Relaxed point defects in HgCdTe2 (R3m)

Each is one defect in a periodic cell, named by the atoms that it adds and removes. Nearby atoms may have rearranged, and its site needn't be the most stable one. Unless it was free, the lattice is the bulk crystal's, which may come from another functional.

One interstitial C atom (CCd16Hg16Te32), relaxed in r2SCAN with the lattice free:
65
Lattice="0.0171 -10.637 7.5666 -9.3073 5.3849 7.6394 -18.6043 -10.6209 7.5465" pbc="T T T"
Te -6.895 -3.93 2.873
Te -4.553 0.112 3.427
Cd -0.05 -5.231 3.744
Cd -9.254 -5.241 3.8
Cd -4.468 -5.245 3.801
Cd -7.037 -1.261 3.894
Te -16.203 -9.28 6.609
Te -11.563 -9.25 6.602
Te -4.649 -5.288 6.631
Te -13.914 -5.218 6.628
Te -9.311 -5.216 6.643
Te -11.507 -1.246 6.65
Te -6.64 -9.407 6.734
Te -6.93 -1.296 6.741
Te -2.484 -9.456 6.753
Hg -7.045 -6.746 7.381
Hg -9.113 -10.421 7.454
Hg -2.369 -6.764 7.523
Hg -11.613 -6.583 7.628
Hg -13.81 -2.562 7.687
Hg -7.049 1.393 7.684
Hg -9.177 -2.615 7.817
Hg -4.136 -11.66 8.634
Te -13.891 -10.763 10.338
Te -16.308 -6.498 10.263
Te -6.974 -6.524 10.325
Te -11.589 1.501 10.339
Te -16.244 -14.604 10.432
Te -18.59 -10.584 10.365
Te -9.242 -10.566 10.368
Te -11.58 -6.618 10.472
Te -13.917 -2.558 10.515
Te -18.507 -2.566 10.575
Te -9.338 -2.597 10.615
Cd -13.975 -8.048 10.864
Cd -13.881 -15.902 11.349
Cd -16.308 -11.903 11.33
Cd -18.542 -7.931 11.326
Cd -11.505 -11.946 11.358
Cd -9.178 -7.923 11.414
Cd -20.729 -12.023 11.584
Cd -11.676 -3.967 11.559
Cd -16.205 -3.932 11.561
Te -14.954 -7.572 13.519
Te -18.67 -15.912 14.146
Te -16.195 -11.957 14.212
Te -23.321 -7.913 14.166
Te -9.278 -7.897 14.232
Te -18.722 -7.816 14.197
Te -20.787 -11.952 14.388
Hg -11.88 -9.197 14.692
C -13.37 -7.678 14.733
Hg -16.299 -17.186 14.943
Hg -21.035 -9.229 15.132
Hg -23.156 -5.282 15.135
Hg -9.305 -5.15 15.058
Hg -23.174 -13.272 15.184
Hg -18.446 -13.349 15.321
Hg -16.843 -9.508 15.371
Te -20.834 -17.162 17.955
Te -23.226 -13.194 18.045
Te -20.87 -9.21 18.006
Cd -23.23 -18.285 18.881
Cd -20.883 -14.506 18.95
Cd -25.554 -14.54 18.973
